Relaxed structures from a DFT study of W on Al's site in ScAl7N8 (Cm)

They can include metastable forms and reference structures, such as a clean host or a free molecule. Learned potentials proposed many of the starting structures, and made any amorphous part.

A periodic cell (Al27N32Sc4W, charge +3), relaxed in r2SCAN:
64
Lattice="-5.0116 6.3218 5.4805 5.0116 6.3218 -5.4805 -5.0257 6.3218 -5.484" pbc="T T T"
Al 0.041 10.962 -8.255
N -0.643 9.479 -7.41
Al -2.521 9.474 -7.339
Al -2.547 12.617 -7.294
N -0.549 12.64 -7.309
Al -2.633 15.819 -7.309
N -2.975 6.324 -5.484
Al 0.036 6.32 -5.453
N 1.998 6.321 -5.468
N -3.041 9.48 -5.468
Sc 0.006 9.492 -5.491
N 2.084 9.477 -5.481
Al -4.96 9.559 -5.519
N -2.953 12.643 -5.479
Sc -5.032 12.658 -5.468
N -3.022 15.812 -5.463
Al -4.983 15.795 -5.446
Al -2.427 7.888 -4.631
Al 2.447 7.91 -4.555
N -0.577 7.814 -4.491
N -5.61 8.026 -4.473
N -5.602 10.96 -4.485
Al -2.462 11.077 -4.54
N -0.587 11.15 -4.5
Al -2.472 14.212 -4.531
N -5.606 14.322 -4.488
N -5.604 17.302 -4.51
Al -4.958 11.134 -2.763
N -3.087 4.726 -2.722
Al 0.025 4.76 -2.736
N 1.935 4.751 -2.726
W -5.018 7.902 -2.725
N -3.132 7.924 -2.732
Al 0.025 7.882 -2.731
N 1.962 7.885 -2.721
N -3.078 11.046 -2.724
Al 0.031 11.085 -2.746
Al -4.99 14.242 -2.729
N -3.085 14.238 -2.73
N -5.65 9.476 -1.982
N -0.629 12.642 -1.954
N -0.625 6.327 -1.931
Al -2.511 12.658 -1.853
Al -2.437 3.143 -1.833
N -0.523 3.16 -1.83
Al -2.475 6.242 -1.794
N -0.506 9.482 -1.822
Al -2.391 9.565 -1.777
Al -7.463 12.649 -1.836
N -5.546 12.643 -1.809
N -3.028 6.317 0.019
Sc -5.027 9.505 0.038
N -2.964 9.484 -0.002
Sc -0.009 12.616 -0.046
Al -4.953 6.323 0.116
Al -2.466 11.05 0.948
Al -7.484 11.088 0.946
Al -2.459 4.717 0.953
N -5.595 7.83 0.982
Al -2.459 7.922 0.953
N -5.603 11.167 0.993
Al -4.973 7.887 2.747
N -3.069 4.754 2.758
N -3.074 7.885 2.753

A periodic cell (Al27N32Sc4W, charge +1, atomic moments summing to 1.8 μB), relaxed in r2SCAN:
64
Lattice="-5.0116 6.3218 5.4805 5.0116 6.3218 -5.4805 -5.0257 6.3218 -5.484" pbc="T T T"
Al 0.047 10.982 -8.224
N -0.64 9.46 -7.427
Al -2.516 9.474 -7.337
Al -2.474 12.591 -7.276
Al -2.59 15.851 -7.293
N -0.541 12.508 -7.224
Al 0.02 6.324 -5.461
N 1.97 6.314 -5.474
Al -4.957 9.532 -5.513
N -3.025 9.486 -5.472
Sc -0.03 9.493 -5.491
N 2.043 9.495 -5.491
N -2.975 12.643 -5.47
N -3.053 15.81 -5.453
Al -5 15.803 -5.442
Al -2.453 7.888 -4.552
Al 2.486 7.915 -4.593
N -5.645 8.026 -4.62
N -0.567 7.813 -4.484
N -5.6 10.965 -4.494
Al -2.471 11.081 -4.534
N -0.597 11.149 -4.474
Al -2.473 14.211 -4.539
N -5.609 14.323 -4.488
N -5.603 17.306 -4.492
N -3.07 4.722 -2.727
N 1.931 4.747 -2.729
Al 0.027 4.765 -2.74
W -5.159 7.917 -2.724
N -3.063 7.902 -2.722
Al 0.059 7.881 -2.732
N 2.031 7.887 -2.722
N -3.074 11.046 -2.722
Al -4.964 11.113 -2.75
Al 0.022 11.082 -2.733
Al -4.979 14.241 -2.738
N -3.073 14.237 -2.727
N -0.613 6.33 -1.942
N -5.702 9.606 -1.899
N -0.631 12.645 -1.948
Al -2.436 3.158 -1.83
N -0.523 3.171 -1.843
Al -2.499 6.301 -1.83
Al -2.421 9.492 -1.817
N -0.498 9.475 -1.82
Al -2.51 12.646 -1.845
Al -7.455 12.655 -1.837
N -5.541 12.662 -1.826
N -3.015 6.319 0.024
Sc -0.021 6.333 0.005
Sc -5.002 9.506 0.034
N -2.937 9.486 -0.001
N -7.956 12.648 -0.008
Al -4.952 6.298 0.087
Al -2.46 4.721 0.947
Al -7.481 11.081 0.944
Al -2.46 11.056 0.945
N -5.597 7.813 0.975
Al -2.46 7.919 0.95
N -5.602 11.167 0.988
Al -4.984 7.888 2.742
N -3.087 4.77 2.753
N -3.081 7.889 2.753
Sc -4.994 6.302 5.44

A periodic cell (Al27N32Sc4W, charge -1), relaxed in r2SCAN:
64
Lattice="-5.0116 6.3218 5.4805 5.0116 6.3218 -5.4805 -5.0257 6.3218 -5.484" pbc="T T T"
Al 0.055 10.958 -8.291
N -0.633 9.455 -7.444
Al -2.557 15.846 -7.363
Al -2.509 9.478 -7.346
Al -2.501 12.59 -7.295
N -0.574 12.378 -7.165
N 1.982 6.339 -5.458
N -3.007 9.5 -5.475
Sc -0.059 9.521 -5.494
N 2.001 9.533 -5.506
Al -4.968 9.584 -5.504
N -2.966 12.646 -5.476
Al -4.991 15.809 -5.485
N -3.036 15.792 -5.493
Sc -5.04 6.425 -5.297
Al -2.461 7.868 -4.551
Al 2.521 7.969 -4.567
N -5.693 8.214 -4.585
N -5.592 11.075 -4.564
N -0.568 7.807 -4.529
Al -2.467 11.094 -4.525
Al -2.461 14.21 -4.534
N -5.609 14.336 -4.505
N -5.629 17.251 -4.53
N -0.599 11.172 -4.436
N -3.05 4.699 -2.762
Al 0.024 4.727 -2.818
Al 0.033 7.879 -2.77
Al -4.984 11.132 -2.802
Al -4.984 14.236 -2.752
N 1.928 4.736 -2.745
N -3.021 7.869 -2.727
N 1.967 7.874 -2.725
N -3.073 11.059 -2.72
Al 0.007 11.116 -2.682
N -3.078 14.231 -2.723
W -5.135 7.683 -2.561
N -5.76 9.667 -2.108
N -0.606 6.299 -2.006
Al -2.473 6.28 -1.853
Al -2.436 3.157 -1.83
N -0.524 3.192 -1.843
Al -2.452 9.462 -1.82
N -0.518 9.468 -1.841
Al -2.481 12.649 -1.819
Al -7.475 12.652 -1.834
N -5.552 12.679 -1.847
N -0.607 12.664 -1.842
Sc -5.056 9.346 -0.203
Sc -0.005 6.386 -0.061
N -3.006 6.325 0.011
N -2.961 9.48 -0.018
N -7.958 12.644 -0.014
Al -4.981 12.622 -0.009
Al -4.952 6.339 0.129
Al -2.455 4.741 0.94
Al -2.467 7.935 0.934
Al -2.481 11.038 0.917
Al -7.444 11.067 0.898
N -5.569 11.102 0.899
N -5.611 7.808 1.063
N -3.116 4.793 2.734
Al -4.985 7.892 2.792
N -3.076 7.895 2.751

A periodic cell (Al27N32Sc4W, charge -1, atomic moments summing to 1.6 μB), relaxed in r2SCAN:
64
Lattice="-5.0116 6.3218 5.4805 5.0116 6.3218 -5.4805 -5.0257 6.3218 -5.484" pbc="T T T"
Al 0.023 10.974 -8.252
N -0.646 9.446 -7.431
Al -2.524 9.479 -7.339
Al -2.531 12.594 -7.297
Al -2.584 15.831 -7.342
N -0.639 12.401 -7.216
N 1.979 6.331 -5.453
Al -4.989 9.532 -5.47
N -3.023 9.497 -5.476
Sc -0.035 9.536 -5.491
N 2.025 9.518 -5.486
N -2.988 12.652 -5.469
Al -5 15.818 -5.462
N -3.056 15.8 -5.471
Sc -5.019 6.392 -5.354
Al -2.42 7.889 -4.592
N -0.544 7.815 -4.535
Al 2.526 7.952 -4.541
N -5.672 8.117 -4.541
N -5.592 11.025 -4.528
Al -2.467 11.097 -4.529
N -0.596 11.19 -4.455
Al -2.478 14.214 -4.525
N -5.601 14.331 -4.492
N -5.626 17.279 -4.504
Al 0.012 4.726 -2.789
N -2.877 7.917 -2.762
Al 0.018 7.878 -2.759
Al -4.993 11.094 -2.771
N -3.075 4.72 -2.74
N 1.908 4.729 -2.741
N 1.932 7.873 -2.715
N -3.078 11.058 -2.712
Al 0.015 11.121 -2.705
Al -4.987 14.23 -2.737
N -3.085 14.237 -2.709
W -4.892 7.782 -2.489
N -0.608 6.298 -1.978
N -5.772 9.615 -2.046
N -0.614 12.659 -1.859
Al -2.443 3.162 -1.817
N -0.534 3.177 -1.823
Al -2.481 6.299 -1.827
Al -2.407 9.5 -1.804
N -0.494 9.486 -1.83
Al -7.467 12.647 -1.835
N -5.549 12.658 -1.841
Al -2.491 12.654 -1.813
Sc -5.013 9.36 -0.139
N -2.981 6.316 0.036
Al -4.96 6.373 0.042
Sc -0.025 6.354 -0.03
N -2.92 9.488 0.001
N -7.942 12.648 -0.016
Al -4.98 12.617 0.005
Al -2.456 7.929 0.948
Al -2.479 11.046 0.937
Al -7.452 11.069 0.915
N -5.582 11.114 0.931
Al -2.452 4.732 0.956
N -5.632 7.807 1.058
N -3.107 4.784 2.746
Al -4.996 7.889 2.78
N -3.083 7.89 2.757

A periodic cell (Al27N32Sc4W, charge -3), relaxed in r2SCAN:
64
Lattice="-5.0116 6.3218 5.4805 5.0116 6.3218 -5.4805 -5.0257 6.3218 -5.484" pbc="T T T"
Al 0.132 11.108 -8.294
N -0.597 9.523 -7.457
Al -2.487 9.545 -7.348
Al -2.768 12.64 -7.295
N -0.971 12.349 -7.147
N -2.882 6.335 -5.492
N 1.977 6.339 -5.454
N -2.989 9.541 -5.494
N 2.037 9.522 -5.478
Sc -0.03 9.579 -5.507
Al -4.981 15.822 -5.48
N -3.038 15.795 -5.485
Al -4.953 9.502 -5.437
N -3.132 12.681 -5.436
Sc -4.962 6.365 -5.273
N -0.544 7.849 -4.582
Al -2.428 7.93 -4.567
Al 2.532 7.951 -4.53
N -5.662 8.084 -4.538
N -5.567 10.97 -4.486
Al -2.466 11.156 -4.544
N -0.566 11.252 -4.471
Al -2.499 14.206 -4.514
N -5.577 14.368 -4.479
N -5.644 17.241 -4.523
N -2.953 4.613 -2.783
Al -0.058 4.738 -2.792
N 1.835 4.735 -2.768
Al -0.08 7.917 -2.776
N -2.872 8.05 -2.801
N 1.837 7.928 -2.743
Al -4.961 11.066 -2.738
N -3.048 11.108 -2.712
Al 0.034 11.144 -2.703
N -3.068 14.231 -2.686
Al -4.962 14.271 -2.732
W -5.09 7.43 -2.433
N -0.666 6.323 -2.008
N -5.702 9.589 -1.984
Al -2.736 6.376 -1.898
Al -7.537 9.495 -1.863
N -5.532 12.68 -1.858
Al -2.401 3.142 -1.805
N -0.505 3.173 -1.786
Al -2.418 9.525 -1.833
N -0.501 9.532 -1.83
Al -7.442 12.666 -1.831
Al -2.455 12.665 -1.799
N -0.579 12.666 -1.825
Sc -4.998 9.316 -0.121
Sc -0.205 6.34 -0.027
Al -4.849 6.451 0.022
N -2.919 9.493 -0.009
Al -4.978 12.637 -0.008
N -2.836 6.316 0.132
Al -7.41 11.055 0.9
N -5.552 11.115 0.895
Al -2.485 11.053 0.936
Al -2.415 4.708 0.993
Al -2.423 7.964 0.971
N -5.646 7.806 1.117
N -3.08 4.785 2.771
Al -4.973 7.895 2.821
N -3.054 7.928 2.777

A periodic cell (Al27N32Sc4W, charge -3, atomic moments summing to 1.4 μB), relaxed in r2SCAN:
64
Lattice="-5.0116 6.3218 5.4805 5.0116 6.3218 -5.4805 -5.0257 6.3218 -5.484" pbc="T T T"
Al 0.037 10.991 -8.281
N -0.626 9.406 -7.474
Al -2.486 9.491 -7.356
Al -2.405 12.591 -7.284
N -0.602 12.136 -7.015
N -2.938 6.335 -5.477
N 1.976 6.333 -5.458
N -2.982 9.539 -5.488
N 2.013 9.522 -5.49
Al -4.939 9.602 -5.507
Sc -0.059 9.588 -5.526
N -2.997 12.651 -5.464
Al -4.98 15.775 -5.484
N -3.031 15.796 -5.47
Sc -5.05 6.384 -5.217
N -0.561 7.847 -4.553
N -5.64 8.219 -4.642
N -5.59 11.074 -4.55
Al -2.463 7.907 -4.547
Al 2.574 7.942 -4.547
Al -2.439 11.124 -4.517
Al -2.442 14.198 -4.544
N -5.607 14.302 -4.51
N -5.638 17.174 -4.532
N -0.583 11.181 -4.369
N -3.046 4.693 -2.758
Al 0.014 4.752 -2.817
N -3.026 7.929 -2.752
Al 0.033 7.895 -2.785
Al -4.958 11.145 -2.796
Al -4.968 14.219 -2.761
N 1.908 4.739 -2.74
N 1.96 7.899 -2.729
N -3.055 11.088 -2.715
N -3.064 14.232 -2.715
W -5.277 7.646 -2.552
Al 0.027 11.112 -2.642
N -5.704 9.722 -2.052
N -0.647 6.322 -2.029
Al -2.56 6.334 -1.877
Al -2.431 3.166 -1.818
N -0.517 3.212 -1.838
Al -7.502 9.494 -1.846
Al -2.466 9.472 -1.828
N -0.522 9.462 -1.826
Al -7.462 12.65 -1.815
N -5.544 12.682 -1.844
Al -2.459 12.659 -1.805
N -0.593 12.654 -1.794
Sc -5.075 9.302 -0.171
Sc -0.025 6.369 -0.091
N -2.995 6.322 0.028
N -2.968 9.476 -0.013
Al -4.984 12.637 -0.004
Al -4.973 6.368 0.097
Al -2.469 7.928 0.934
Al -2.474 11.041 0.936
Al -7.444 11.076 0.914
N -5.577 11.117 0.904
Al -2.455 4.738 0.953
N -5.613 7.786 1.148
N -3.091 4.78 2.766
Al -4.976 7.882 2.846
N -3.068 7.892 2.765

A periodic cell (Al27N32Sc4W, charge -2, atomic moments summing to 0.9 μB), relaxed in r2SCAN:
64
Lattice="-5.0116 6.3218 5.4805 5.0116 6.3218 -5.4805 -5.0257 6.3218 -5.484" pbc="T T T"
Al 0.056 11.012 -8.299
N -0.625 9.459 -7.471
Al -2.501 9.498 -7.364
Al -2.603 12.586 -7.289
N -0.748 12.299 -7.123
N 1.976 6.332 -5.466
Al -4.957 9.539 -5.483
N -2.994 9.528 -5.502
N 2.019 9.52 -5.496
Sc -0.047 9.562 -5.52
N -3.046 12.659 -5.458
Al -4.989 15.803 -5.49
N -3.04 15.795 -5.487
Sc -4.992 6.382 -5.294
N -0.544 7.837 -4.568
Al -2.439 7.913 -4.571
Al 2.539 7.951 -4.561
N -5.66 8.135 -4.59
N -5.586 11.016 -4.53
Al -2.46 11.121 -4.533
Al -2.483 14.209 -4.527
N -5.601 14.33 -4.507
N -5.643 17.232 -4.539
N -0.583 11.206 -4.44
N -3.037 4.689 -2.764
Al -0.015 4.737 -2.813
N 1.881 4.729 -2.765
Al -0.01 7.897 -2.784
N -2.939 7.992 -2.793
Al -4.969 11.089 -2.773
Al -4.977 14.237 -2.753
N 1.925 7.881 -2.734
N -3.059 11.09 -2.723
Al 0.028 11.124 -2.691
N -3.076 14.239 -2.71
W -5.132 7.547 -2.518
N -0.646 6.315 -2.015
N -5.708 9.623 -2.032
Al -2.581 6.366 -1.899
Al -7.534 9.502 -1.873
N -5.54 12.67 -1.862
Al -2.428 3.164 -1.823
N -0.521 3.191 -1.829
Al -2.432 9.498 -1.844
N -0.5 9.495 -1.84
Al -7.455 12.652 -1.842
Al -2.467 12.66 -1.816
N -0.592 12.658 -1.834
Sc -5.023 9.321 -0.155
Sc -0.087 6.349 -0.056
N -2.961 6.312 0.037
N -2.939 9.482 -0.027
Al -4.983 12.629 -0.016
N -7.918 12.656 -0.02
Al -4.936 6.389 0.076
Al -2.456 7.937 0.932
Al -2.486 11.041 0.915
Al -7.434 11.068 0.899
N -5.566 11.106 0.895
Al -2.442 4.724 0.95
N -5.638 7.802 1.097
N -3.089 4.779 2.745
N -3.072 7.9 2.749
Al -4.985 7.889 2.809

A periodic cell (Al27N32Sc4W, charge -2, atomic moments summing to 2.2 μB), relaxed in r2SCAN:
64
Lattice="-5.0116 6.3218 5.4805 5.0116 6.3218 -5.4805 -5.0257 6.3218 -5.484" pbc="T T T"
Al 0.036 11.048 -8.279
N -0.634 9.456 -7.469
Al -2.507 9.492 -7.364
Al -2.548 15.824 -7.353
Al -2.558 12.584 -7.288
N -0.718 12.324 -7.143
N 1.97 6.331 -5.463
Al -4.979 9.531 -5.481
N -3.01 9.515 -5.498
N 2.012 9.522 -5.498
Sc -0.05 9.568 -5.524
N -3.034 12.657 -5.461
Al -4.995 15.808 -5.476
N -3.05 15.795 -5.483
Sc -4.994 6.381 -5.297
N -0.537 7.837 -4.565
Al -2.421 7.904 -4.591
Al 2.519 7.953 -4.558
N -5.685 8.129 -4.578
N -5.595 11.016 -4.53
Al -2.466 11.114 -4.529
Al -2.49 14.21 -4.525
N -5.605 14.326 -4.507
N -5.646 17.245 -4.528
N -0.595 11.203 -4.441
N -3.045 4.683 -2.761
Al -0.009 4.733 -2.808
N 1.884 4.731 -2.758
Al -0.002 7.889 -2.777
N -2.88 7.982 -2.786
Al -4.991 11.081 -2.769
Al -4.986 14.237 -2.75
N 1.926 7.871 -2.726
N -3.074 11.077 -2.717
Al 0.021 11.127 -2.698
N -3.085 14.233 -2.71
W -4.933 7.649 -2.56
N -0.637 6.306 -2.007
N -5.74 9.613 -2.025
Al -2.551 6.33 -1.887
N -5.547 12.664 -1.861
Al -2.437 3.156 -1.825
N -0.528 3.183 -1.829
Al -2.412 9.511 -1.826
N -0.493 9.493 -1.835
Al -7.461 12.648 -1.846
Al -2.477 12.657 -1.815
N -0.603 12.659 -1.84
Sc -5.014 9.33 -0.151
Sc -0.069 6.346 -0.052
N -2.975 6.313 0.027
Al -4.971 6.396 0.027
N -2.928 9.486 -0.018
Al -4.987 12.626 -0.014
N -7.916 12.651 -0.025
Al -2.455 4.728 0.946
Al -2.46 7.929 0.931
Al -2.487 11.044 0.923
Al -7.44 11.063 0.903
N -5.574 11.112 0.905
N -5.648 7.804 1.079
N -3.1 4.78 2.74
N -3.081 7.895 2.745
Al -4.996 7.883 2.794

A periodic cell (Al27N32Sc4W, charge -2, atomic moments summing to 3.7 μB), relaxed in r2SCAN:
64
Lattice="-5.0116 6.3218 5.4805 5.0116 6.3218 -5.4805 -5.0257 6.3218 -5.484" pbc="T T T"
Al 0.043 10.978 -8.255
N -0.635 9.404 -7.474
Al -2.502 9.507 -7.365
Al -2.544 15.803 -7.352
Al -2.438 12.666 -7.332
N -0.61 12.196 -7.053
N 1.976 6.329 -5.472
Al -4.966 9.534 -5.494
N -3.015 9.527 -5.505
N 2.032 9.521 -5.505
Sc -0.038 9.569 -5.535
N -2.994 12.668 -5.486
Al -4.988 15.793 -5.472
N -3.038 15.801 -5.476
Sc -5.021 6.344 -5.355
N -0.566 7.844 -4.586
Al -2.445 7.921 -4.585
N -5.659 8.104 -4.61
Al 2.519 7.944 -4.537
N -5.593 11.012 -4.531
Al -2.46 11.117 -4.542
Al -2.472 14.206 -4.542
N -5.601 14.304 -4.519
N -5.635 17.23 -4.512
N -0.596 11.164 -4.397
N -3.053 4.699 -2.765
Al 0.014 4.766 -2.792
N 1.91 4.764 -2.755
Al -0.069 7.911 -2.785
N 1.813 7.935 -2.758
N -2.889 7.989 -2.783
Al -4.978 11.08 -2.771
Al -4.979 14.209 -2.763
N -3.076 11.089 -2.729
Al 0.031 11.105 -2.676
N -3.073 14.238 -2.724
W -5.125 7.654 -2.591
N -0.661 6.314 -2
N -5.709 9.619 -1.979
Al -2.563 6.35 -1.889
N -5.545 12.65 -1.859
N -0.604 12.662 -1.86
Al -2.429 3.168 -1.833
N -0.518 3.192 -1.844
Al -2.432 9.516 -1.836
N -0.522 9.508 -1.806
Al -7.458 12.652 -1.841
Al -2.48 12.662 -1.827
Sc -0.025 6.337 -0.073
Sc -5.038 9.393 -0.082
N -2.999 6.326 0.023
N -2.956 9.487 -0.017
Al -4.983 12.644 -0.015
N -7.946 12.657 -0.021
Al -4.961 6.32 0.089
Al -2.453 4.736 0.939
Al -2.459 7.928 0.928
Al -2.48 11.049 0.93
Al -7.452 11.079 0.908
N -5.58 11.139 0.923
N -5.621 7.789 1.06
N -3.084 4.781 2.745
N -3.076 7.9 2.744
Al -4.983 7.889 2.789

A periodic cell (Al27N32Sc4W, atomic moments summing to 0.9 μB), relaxed in r2SCAN:
64
Lattice="-5.0116 6.3218 5.4805 5.0116 6.3218 -5.4805 -5.0257 6.3218 -5.484" pbc="T T T"
Al 0.036 10.965 -8.267
N -0.646 9.457 -7.432
Al -2.589 15.833 -7.366
Al -2.525 9.476 -7.341
Al -2.504 12.612 -7.307
N -0.551 12.482 -7.227
N 1.98 6.338 -5.464
N -3.035 9.482 -5.469
Sc -0.047 9.511 -5.491
N 2.01 9.525 -5.509
Al -4.998 9.562 -5.49
N -2.95 12.647 -5.483
Al -4.994 15.82 -5.471
N -3.045 15.798 -5.49
Sc -5.043 6.413 -5.37
Al -2.436 7.868 -4.587
Al 2.488 7.964 -4.552
N -5.604 11.056 -4.551
N -0.565 7.801 -4.524
N -5.709 8.171 -4.525
Al -2.478 11.083 -4.531
N -0.609 11.164 -4.453
Al -2.469 14.217 -4.538
N -5.612 14.338 -4.504
N -5.622 17.289 -4.518
N -3.07 4.708 -2.756
Al 0.032 4.724 -2.795
Al 0.015 7.873 -2.757
Al -5.006 11.105 -2.791
N 1.936 4.743 -2.739
N -2.935 7.867 -2.721
N 1.924 7.872 -2.725
N -3.089 11.045 -2.72
Al 0.01 11.111 -2.7
Al -4.996 14.231 -2.748
N -3.088 14.23 -2.73
W -4.905 7.778 -2.627
N -5.771 9.596 -2.089
N -0.597 6.288 -1.977
N -0.621 12.662 -1.878
Al -2.447 3.149 -1.836
N -0.534 3.174 -1.836
Al -2.443 6.237 -1.823
Al -2.416 9.499 -1.803
N -0.51 9.477 -1.833
Al -7.479 12.647 -1.84
Al -2.5 12.649 -1.83
N -5.558 12.658 -1.843
Sc -5.039 9.4 -0.159
N -3.03 6.33 0.005
Sc 0.012 6.375 -0.038
N -2.947 9.491 -0.01
N -7.963 12.64 -0.018
Al -4.981 12.622 -0.003
Al -4.977 6.325 0.106
Al -2.465 4.741 0.937
Al -2.468 7.935 0.939
Al -2.479 11.05 0.927
Al -7.456 11.064 0.901
N -5.577 11.111 0.923
N -5.611 7.818 1.018
N -3.114 4.788 2.729
N -3.084 7.892 2.747
Al -4.992 7.892 2.764

A periodic cell (Al27N32Sc4W, atomic moments summing to 2.4 μB), relaxed in r2SCAN:
64
Lattice="-5.0116 6.3218 5.4805 5.0116 6.3218 -5.4805 -5.0257 6.3218 -5.484" pbc="T T T"
Al 0.027 10.974 -8.235
N -0.645 9.452 -7.423
Al -2.523 9.475 -7.337
Al -2.508 12.591 -7.293
Al -2.608 15.846 -7.316
N -0.606 12.452 -7.242
Sc -5.022 6.335 -5.472
Al 0.032 6.309 -5.464
N 1.985 6.326 -5.462
Al -4.977 9.511 -5.478
N -3.027 9.49 -5.476
Sc -0.014 9.511 -5.49
N 2.058 9.494 -5.481
N -2.984 12.645 -5.473
Al -5.003 15.808 -5.452
N -3.061 15.804 -5.46
Al -2.433 7.89 -4.587
N -0.557 7.815 -4.514
Al 2.539 7.926 -4.548
N -5.612 8.033 -4.539
N -5.598 10.99 -4.512
Al -2.466 11.086 -4.538
N -0.593 11.173 -4.482
Al -2.483 14.21 -4.531
N -5.607 14.322 -4.492
N -5.608 17.295 -4.497
Al 0.018 4.742 -2.766
N -2.96 7.912 -2.759
Al -4.983 11.121 -2.764
N -3.078 4.725 -2.732
N 1.915 4.732 -2.737
Al 0.038 7.878 -2.749
N 1.97 7.881 -2.713
N -3.08 11.049 -2.72
Al 0.015 11.104 -2.735
Al -4.987 14.239 -2.737
N -3.086 14.239 -2.717
W -4.995 7.916 -2.516
N -0.611 6.312 -1.963
N -5.763 9.655 -1.959
N -0.632 12.649 -1.918
Al -2.437 3.159 -1.823
N -0.528 3.169 -1.826
Al -2.486 6.301 -1.831
Al -2.409 9.496 -1.809
N -0.494 9.484 -1.83
Al -7.461 12.65 -1.837
N -5.545 12.668 -1.831
Al -2.508 12.651 -1.833
N -3.004 6.315 0.02
Sc -0.022 6.338 -0.016
Al -4.967 6.354 0.035
Sc -5.001 9.417 -0.047
N -2.915 9.491 0.002
N -7.955 12.644 -0.013
Al -2.457 4.727 0.949
Al -2.461 7.919 0.944
Al -7.465 11.072 0.929
Al -2.465 11.053 0.944
N -5.628 7.802 1.028
N -5.591 11.136 0.958
N -3.104 4.783 2.745
Al -4.992 7.888 2.76
N -3.084 7.888 2.752

A periodic cell (Al27N32Sc4W, charge +2, atomic moments summing to 0.9 μB), relaxed in r2SCAN:
64
Lattice="-5.0116 6.3218 5.4805 5.0116 6.3218 -5.4805 -5.0257 6.3218 -5.484" pbc="T T T"
Al 0.043 10.97 -8.246
N -0.638 9.472 -7.417
Al -2.515 9.473 -7.334
Al -2.517 12.607 -7.288
N -0.534 12.583 -7.263
Al -2.613 15.829 -7.309
Al 0.032 6.322 -5.459
N 1.988 6.318 -5.47
Al -4.954 9.55 -5.513
N -3.025 9.48 -5.466
Sc -0.013 9.49 -5.486
N 2.064 9.488 -5.485
N -2.956 12.642 -5.474
N -3.035 15.81 -5.459
Al -4.989 15.803 -5.447
Al -2.442 7.877 -4.584
Al 2.47 7.915 -4.565
N -0.572 7.81 -4.489
N -5.632 8.059 -4.52
N -5.597 10.972 -4.493
Al -2.464 11.077 -4.533
N -0.589 11.15 -4.483
Al -2.471 14.213 -4.533
N -5.607 14.327 -4.488
N -5.602 17.31 -4.507
Al -4.962 11.118 -2.757
N -3.08 4.724 -2.725
N 1.938 4.747 -2.728
Al 0.027 4.76 -2.743
W -5.074 7.885 -2.712
N -3.101 7.904 -2.729
Al 0.036 7.88 -2.732
N 1.981 7.879 -2.72
N -3.075 11.04 -2.719
Al 0.025 11.086 -2.733
Al -4.985 14.241 -2.733
N -3.079 14.236 -2.728
N -5.697 9.527 -1.978
N -0.618 6.324 -1.936
N -0.628 12.65 -1.944
Al -2.436 3.15 -1.83
N -0.521 3.168 -1.835
Al -2.48 6.272 -1.816
Al -2.411 9.511 -1.798
N -0.505 9.478 -1.821
Al -2.509 12.649 -1.849
Al -7.463 12.651 -1.836
N -5.545 12.651 -1.818
N -3.02 6.32 0.019
Sc -0.009 6.34 0.009
Sc -5.022 9.505 0.008
N -2.958 9.484 -0.002
N -7.982 12.644 -0.008
Sc -0.008 12.644 -0.031
Al -4.952 6.315 0.112
Al -7.483 11.085 0.943
Al -2.464 11.05 0.944
Al -2.457 4.721 0.95
N -5.593 7.831 0.978
Al -2.459 7.923 0.952
N -5.6 11.16 0.983
Al -4.977 7.892 2.745
N -3.08 4.763 2.753
N -3.077 7.888 2.754

A periodic cell (Al27N32Sc4W, charge -5, atomic moments summing to 1.4 μB), relaxed in r2SCAN:
64
Lattice="-5.0116 6.3218 5.4805 5.0116 6.3218 -5.4805 -5.0257 6.3218 -5.484" pbc="T T T"
Al 0.054 11.098 -8.216
N -0.586 9.452 -7.519
Al -2.457 9.515 -7.389
Al -2.502 12.674 -7.306
Al -2.741 15.782 -7.312
N -0.659 12.467 -7.186
Sc -0.194 9.546 -5.513
N 1.894 9.527 -5.495
N -2.777 9.608 -5.548
Sc -5.033 12.601 -5.461
N -2.976 12.698 -5.453
N -3.139 15.799 -5.41
Al -5.064 15.852 -5.422
Sc -4.928 6.489 -5.276
Al -4.856 9.364 -5.096
N -0.546 7.792 -4.59
Al -2.53 7.89 -4.575
Al 2.269 7.921 -4.499
N -5.654 10.973 -4.504
Al -2.398 11.171 -4.526
Al -2.462 14.248 -4.522
N -5.589 14.303 -4.499
N -5.601 17.36 -4.478
N -0.544 11.247 -4.43
W -4.574 8.04 -2.817
Al -4.878 10.739 -2.798
N -3.033 4.69 -2.72
Al 0.043 4.678 -2.739
N 1.931 4.762 -2.743
N -2.446 7.883 -2.684
Al -0.279 7.87 -2.72
N 1.694 7.861 -2.677
N -2.959 11.195 -2.735
Al -0.012 11.16 -2.663
Al -4.949 14.191 -2.745
N -3.047 14.264 -2.699
N -0.586 6.19 -1.896
N -5.974 9.516 -1.903
Al -7.401 12.582 -1.869
N -5.501 12.582 -1.901
N -0.489 3.132 -1.755
Al -2.407 3.156 -1.756
Al -2.472 6.266 -1.817
Al -2.524 9.537 -1.81
N -0.517 9.573 -1.773
Al -2.46 12.705 -1.78
N -0.582 12.716 -1.817
Sc -4.931 9.384 -0.2
N -7.813 12.57 -0.071
N -3 6.319 0.045
Al -4.963 6.377 0.002
Al -5.061 12.577 -0.03
N -3.134 12.618 0.005
N -2.821 9.52 0.088
Al -7.435 11.035 0.922
N -0.966 1.675 0.992
Al -2.496 4.689 0.962
N -5.593 7.842 1.021
Al -2.434 7.924 0.952
N -5.565 11.062 0.969
Al -2.45 11.107 0.954
N -3.15 4.776 2.738
Al -4.966 7.905 2.792
N -3.045 7.882 2.762
